Triclinic CaMg3Sb2N6 from first principles

This crystal was derived from Mg2AsN3 (Cmc21; itself a constructed crystal) by replacing 25% of the Mg by Ca in an ordered pattern, then replacing As by Sb.

How was it computed?
Structure relaxed by r2SCAN in our DFT code. Also run on that structure: the hybrid HSE06 (VASP). Relaxed separately: PBEsol (our DFT code).

Computing times, on virtual CPUs of a shared AMD EPYC server
Method | k-points | One run
r2SCAN (our DFT code) | 5×5×5 | 2 min on 1 CPU
PBEsol (our DFT code) | 5×5×5 | 74 s on 1 CPU
SCAN (VASP) | 5×5×5 | not given
HLE17 (VASP) | 5×5×5 | not given
HISS+SOC (our DFT code) | 3×3×3 | 5.3 min on 2 CPUs
HSE06 (VASP) | 3×3×3 | not given
One run is the wall time to compute the 12-atom cell from scratch, at fixed geometry with those k-points, plus any analysis of its bands, orbitals and charges, which differs between methods.

Spin-orbit coupling is left out of the properties listed below, though the crystal holds Sb.

Where are the atoms?
Triclinic, P1 (No. 1), with a = 5.376 Å, b = 6.065 Å, c = 6.079 Å, α = 119.8°, β = 90.0°, γ = 90.1°
N (0.125, 0.342, 0.961), (0.623, 0.649, 0.998), (0.562, 0.335, 0.318), (0.110, 0.701, 0.712), (0.609, 0.018, 0.681), (0.111, 0.953, 0.327)
Ca (0.019, 0.333, 0.340)
Mg (0.495, 0.679, 0.667), (0.994, 0.994, 0.663), (0.496, 0.998, 0.339)
Sb (0.500, 0.324, 0.991), (0.004, 0.674, 0.002)

What does the calculation predict?
Property | Method and value
Band gap (eV) | r2SCAN gives 1.94, HSE06 gives 2.68, PBEsol gives 1.44
Formation energy (eV/atom) | r2SCAN gives −0.549, PBEsol gives −0.464
Volume per atom (Å³) | r2SCAN gives 14.33, PBEsol gives 14.31
Mean static permittivity | r2SCAN gives 9.5, PBEsol gives 10.3

In r2SCAN the valence edge is mainly N p. In VASP, PBEsol gives a formation energy of −0.505 eV/atom (while in our DFT code it gives −0.464 eV/atom). The hybrid HISS+SOC in our DFT code disagrees on the band gap, giving 3.42 eV.

What is known of its stability?
At 0 K, r2SCAN finds no imaginary vibration at the zone centre.